Relaxed structures: F-43m GaP(111)B on R-3m YOF(0001)

4 cells of GaP(111)B on 4 of YOF(0001), with [1-10] along [1-210]; the film is strained by −1.5% and −1.5% in the plane and +0.8% along its normal. The learned potential PET-MAD placed the film on the substrate, for up to three pairs of terminations. DFT then relaxed up to 6 Å on each side of the interface, with the rest of the substrate held and the rest of the film rigid, and the same atoms of each slab alone.

The strained slab of F-43m GaP(111)B alone (32 Ga and 32 P atoms), relaxed in r2SCAN+rVV10:
64
Lattice="7.5721 0 0 -3.786 6.5576 0 0 0 38.4" pbc="T T F"
Ga 3.791 2.183 7.467
P 0.008 4.366 8.419
P 2.004 1.148 8.657
P 5.582 1.147 8.654
P 3.794 4.248 8.658
Ga -3.779 6.554 9.091
Ga -1.751 3.35 9.526
Ga 1.766 3.351 9.527
Ga 0.008 6.397 9.525
P -3.777 6.55 11.602
P -1.877 3.275 11.849
P 1.895 3.275 11.85
P 0.009 6.542 11.848
Ga 0.009 2.141 12.587
Ga 3.795 2.178 12.599
Ga -1.915 5.475 12.587
Ga 1.934 5.475 12.587
P 0.011 2.174 14.944
P 3.797 2.174 14.944
P -1.882 5.453 14.944
P 1.904 5.453 14.944
Ga 1.904 1.081 15.753
Ga 5.69 1.081 15.753
Ga 0.011 4.36 15.753
Ga 3.797 4.36 15.753
P 1.904 1.081 18.106
P 5.69 1.081 18.106
P 0.011 4.36 18.106
P 3.797 4.36 18.106
Ga -1.882 3.267 18.915
Ga 1.904 3.267 18.915
Ga -3.775 6.546 18.915
Ga 0.011 6.546 18.915
P -1.882 3.267 21.268
P 1.904 3.267 21.268
P -3.775 6.546 21.268
P 0.011 6.546 21.268
Ga 0.011 2.174 22.077
Ga 3.797 2.174 22.077
Ga -1.882 5.453 22.077
Ga 1.904 5.453 22.077
P 0.011 2.174 24.43
P 3.797 2.174 24.43
P -1.882 5.453 24.43
P 1.904 5.453 24.43
Ga 1.904 1.081 25.238
Ga 5.69 1.081 25.238
Ga 0.011 4.36 25.238
Ga 3.797 4.36 25.238
P 1.915 1.088 27.576
P 5.684 1.088 27.577
P 0.013 4.362 27.597
P 3.798 4.351 27.576
Ga -3.772 6.548 28.334
Ga 3.8 0 28.429
Ga 1.915 3.264 28.43
Ga 5.683 3.265 28.431
P -3.773 6.548 30.743
P 3.797 0.26 30.815
P 2.138 3.133 30.818
P 5.457 3.134 30.818
Ga 0.011 2.334 30.925
Ga -1.743 5.376 30.928
Ga 1.769 5.377 30.926

The interface (24 F, 32 Ga, 24 O, 32 P and 24 Y atoms), relaxed in r2SCAN+rVV10:
136
Lattice="7.5721 0 0 -3.786 6.5576 0 0 0 57.6" pbc="T T F"
F 1.896 1.097 6.522
F 5.682 1.097 6.522
F 0.003 4.375 6.522
F 3.789 4.375 6.522
Y 0 2.186 7.584
Y 3.786 2.186 7.584
Y -1.893 5.464 7.584
Y 1.893 5.464 7.584
O 0.001 0 8.155
O 3.788 0 8.155
O -1.891 3.279 8.155
O 1.895 3.279 8.155
O 0 2.186 9.84
O 3.787 2.186 9.84
O -1.893 5.465 9.84
O 1.894 5.465 9.84
Y -0.001 0.001 10.403
Y 3.785 0.001 10.403
Y -1.894 3.279 10.403
Y 1.892 3.279 10.403
F 1.893 1.093 11.462
F 5.679 1.093 11.462
F 0 4.372 11.462
F 3.786 4.372 11.462
F 0 0 12.819
F 3.786 0 12.819
F -1.893 3.279 12.819
F 1.893 3.279 12.819
Y 1.893 1.093 13.865
Y 5.679 1.093 13.865
Y 0 4.372 13.865
Y 3.786 4.372 13.865
O 0 2.186 14.421
O 3.786 2.186 14.421
O -1.893 5.465 14.421
O 1.893 5.465 14.421
O 1.893 1.093 16.138
O 5.679 1.093 16.138
O 0 4.372 16.138
O 3.786 4.372 16.138
Y 0 2.186 16.693
Y 3.786 2.186 16.693
Y -1.893 5.465 16.693
Y 1.893 5.465 16.693
F 0 0 17.739
F 3.786 0 17.739
F -1.893 3.279 17.739
F 1.893 3.279 17.739
F 0 2.186 19.1
F 3.786 2.186 19.105
F -1.894 5.465 19.1
F 1.893 5.465 19.1
Y 3.786 0.005 20.147
Y 1.897 3.277 20.147
Y 5.675 3.277 20.147
Y 0 0 20.163
O 1.885 1.089 20.714
O 5.686 1.089 20.714
O 0 4.372 20.699
O 3.786 4.381 20.714
O 3.786 0.012 22.387
O 1.903 3.273 22.387
O 5.668 3.273 22.387
O 0 0 22.45
Y 0 4.372 22.93
Y 1.902 1.099 22.98
Y 5.669 1.099 22.98
Y 3.786 4.361 22.98
F 3.786 2.187 24
F 0 2.268 24.029
F -1.822 5.425 24.03
F 1.822 5.424 24.029
P 1.822 1.054 26.287
P 5.749 1.054 26.286
P 3.786 4.455 26.287
Ga 0 0.002 27.304
Ga 3.786 0.436 27.27
Ga 2.268 3.064 27.269
Ga 5.304 3.064 27.269
P 0 0.003 29.63
P -1.861 3.3 29.574
P 1.861 3.3 29.575
P 0 6.523 29.575
Ga 0 2.174 30.401
Ga 3.786 2.188 30.371
Ga -1.905 5.474 30.401
Ga 1.905 5.474 30.401
P 0 2.189 32.746
P 3.786 2.189 32.746
P -1.893 5.467 32.746
P 1.893 5.467 32.746
Ga 1.893 1.096 33.554
Ga 5.68 1.096 33.554
Ga 0 4.375 33.554
Ga 3.786 4.375 33.554
P 1.893 1.096 35.907
P 5.679 1.096 35.907
P 0 4.374 35.907
P 3.786 4.374 35.907
Ga 0 0.003 36.716
Ga 3.786 0.003 36.716
Ga -1.893 3.282 36.716
Ga 1.893 3.282 36.716
P 0 0.003 39.069
P 3.786 0.003 39.069
P -1.893 3.282 39.069
P 1.893 3.282 39.069
Ga 0 2.189 39.878
Ga 3.787 2.189 39.878
Ga -1.893 5.468 39.878
Ga 1.893 5.468 39.878
P 0 2.189 42.231
P 3.786 2.189 42.231
P -1.893 5.467 42.231
P 1.893 5.467 42.231
Ga 1.893 1.096 43.04
Ga 5.68 1.096 43.04
Ga 0 4.375 43.04
Ga 3.786 4.375 43.04
P 1.951 1.064 45.404
P 5.621 1.062 45.402
P 0 4.446 45.404
P 3.788 4.375 45.351
Ga 0.001 0.02 46.08
Ga -1.876 3.274 46.077
Ga 1.879 3.277 46.08
Ga 3.786 0.007 46.504
P 1.923 3.302 48.411
P 5.651 3.3 48.406
P 3.784 6.536 48.411
Ga 0 2.196 48.735
P 3.781 0.004 49.063
Ga 3.787 2.432 49.545
Ga -2.105 5.349 49.54
Ga 2.101 5.353 49.544
P 3.785 4.378 51.083

The strained slab of F-43m GaP(111)B alone (32 Ga and 32 P atoms), relaxed in r2SCAN+rVV10:
64
Lattice="7.5721 0 0 -3.786 6.5576 0 0 0 38.4" pbc="T T F"
P 1.829 1.057 6.809
P 5.748 1.057 6.809
P 3.788 4.451 6.809
Ga 0.003 0.002 7.849
Ga 3.788 0.455 7.823
Ga 2.287 3.055 7.823
Ga 5.289 3.055 7.823
P -1.858 3.299 10.126
P 1.863 3.299 10.126
P 0.003 6.522 10.126
P 0.003 0.002 10.178
Ga 3.789 2.188 10.925
Ga 0.002 2.171 10.952
Ga -1.904 5.474 10.952
Ga 1.91 5.474 10.952
P 0.003 2.186 13.298
P 3.789 2.186 13.298
P -1.89 5.465 13.298
P 1.896 5.465 13.298
Ga 1.896 1.093 14.107
Ga 5.683 1.093 14.107
Ga 0.003 4.372 14.107
Ga 3.789 4.372 14.107
P 1.896 1.093 16.459
P 5.682 1.093 16.459
P 0.003 4.372 16.459
P 3.789 4.372 16.459
Ga 0.003 0 17.268
Ga 3.789 0 17.268
Ga -1.89 3.279 17.268
Ga 1.896 3.279 17.268
P 0.003 0 19.621
P 3.789 0 19.621
P -1.89 3.279 19.621
P 1.896 3.279 19.621
Ga 0.003 2.186 20.43
Ga 3.789 2.186 20.43
Ga -1.89 5.465 20.43
Ga 1.896 5.465 20.43
P 0.003 2.186 22.783
P 3.789 2.186 22.783
P -1.89 5.465 22.783
P 1.896 5.465 22.783
Ga 1.896 1.093 23.592
Ga 5.683 1.093 23.592
Ga 0.003 4.372 23.592
Ga 3.789 4.372 23.592
P 3.791 4.372 25.903
P 1.954 1.062 25.956
P 5.624 1.059 25.954
P 0.003 4.443 25.956
Ga 0.004 0.017 26.632
Ga -1.873 3.271 26.629
Ga 1.882 3.274 26.632
Ga 3.789 0.004 27.056
P 1.926 3.299 28.963
P 5.654 3.297 28.958
P 3.787 6.533 28.963
Ga 0.003 2.194 29.287
P 3.784 0.002 29.615
Ga 3.79 2.429 30.097
Ga -2.102 5.346 30.092
Ga 2.104 5.351 30.096
P 3.788 4.375 31.635
